Relaxed crystal structures

(NH4)2KMoF6 (Fm-3m), relaxed in r2SCAN:
{"group": "Fm-3m", "cell": {"a": 9.102}, "sites": [["K", "4a", 0, 0, 0], ["Mo", "4b", 0.5, 0.5, 0.5], ["N", "8c", 0.25, 0.25, 0.25], ["H", "32f", 0.315, 0.315, 0.315], ["F", "24e", 0.2758, 0, 0]]}

KMoF4 (Cmcm), relaxed in r2SCAN:
{"group": "Cmcm", "cell": {"a": 4.115, "b": 12.5, "c": 7.868}, "sites": [["Mo", "4a", 0, 0, 0], ["K", "4c", 0, 0.2717, 0.25], ["F", "4b", 0.5, 0, 0], ["F", "4c", 0, 0.0505, 0.25], ["F", "8f", 0, 0.1576, -0.0583]]}

K3Mo2NF6 (I4/mmm), relaxed in r2SCAN:
{"group": "I4/mmm", "cell": {"a": 4.205, "c": 21.387}, "sites": [["N", "2a", 0, 0, 0], ["K", "2b", 0, 0, 0.5], ["K", "4e", 0, 0, 0.3127], ["Mo", "4e", 0, 0, 0.0873], ["F", "4e", 0, 0, 0.1931], ["F", "8g", 0, 0.5, 0.0996]]}

Mo2NF5 (P4/mmm), relaxed in r2SCAN:
{"group": "P4/mmm", "cell": {"a": 4.051, "c": 7.815}, "sites": [["N", "1a", 0, 0, 0], ["Mo", "2g", 0, 0, 0.2315], ["F", "1b", 0, 0, 0.5], ["F", "4i", 0, 0.5, 0.2561]]}

MoF3 (Im-3), relaxed in r2SCAN:
{"group": "Im-3", "cell": {"a": 9.563}, "sites": [["Mo", "12e", 0.1294, 0, 0.5], ["F", "12d", 0.331, 0, 0], ["F", "24g", 0, 0.3539, 0.286]]}

MoF3 (P-62c), relaxed in r2SCAN:
{"group": "P-62c", "cell": {"a": 5.106, "c": 9.911}, "sites": [["Mo", "4f", "1/3", "2/3", 0.1224], ["F", "6g", 0.6455, 0, 0], ["F", "6h", 0.6598, 0.6803, 0.25]]}

MoF3 (Pnma), relaxed in r2SCAN:
{"group": "Pnma", "cell": {"a": 10.424, "b": 7.852, "c": 5.498}, "sites": [["Mo", "8d", 0.116, -0.0001, 0.0486], ["F", "8d", -0.0325, 0.0599, 0.2741], ["F", "8d", 0.2208, 0.0516, 0.3558], ["F", "4c", 0.1406, 0.25, -0.0463], ["F", "4c", 0.1171, 0.75, 0.1528]]}

MoF3 (Pnma), relaxed in HSE06:
{"group": "Pnma", "cell": {"a": 10.712, "b": 8.003, "c": 5.748}, "sites": [["Mo", "8d", 0.1197, 0, 0.0341], ["F", "8d", -0.0221, 0.0389, 0.2643], ["F", "8d", 0.2299, 0.0342, 0.3213], ["F", "4c", 0.1331, 0.25, -0.0301], ["F", "4c", 0.1225, 0.75, 0.102]]}

KMo2F7 (P2/m), relaxed in r2SCAN:
{"group": "P2/m", "cell": {"a": 6.054, "b": 4.085, "c": 7.019, "beta": 89.65}, "sites": [["K", "1h", 0.5, 0.5, 0.5], ["Mo", "2m", 0.1786, 0, -0.0862], ["F", "2m", -0.1291, 0, -0.2063], ["F", "2m", 0.2843, 0, -0.3531], ["F", "1d", 0.5, 0, 0], ["F", "2n", 0.205, 0.5, -0.0969]]}

MoF3 (I4/mmm), relaxed in r2SCAN:
{"group": "I4/mmm", "cell": {"a": 11.517, "c": 7.895}, "sites": [["Mo", "16k", 0.1743, 0.6743, 0.25], ["F", "16m", 0.1539, 0.1539, 0.3017], ["F", "16n", 0, 0.3307, 0.2983], ["F", "16l", 0.1338, 0.3029, 0]]}

MoF3 (P4/mmm), relaxed in r2SCAN:
{"group": "P4/mmm", "cell": {"a": 8.238, "c": 4.068}, "sites": [["Mo", "4l", 0.3504, 0, 0], ["F", "4n", 0.1963, 0.5, 0], ["F", "4j", 0.1728, 0.1728, 0], ["F", "4m", 0.3326, 0, 0.5]]}
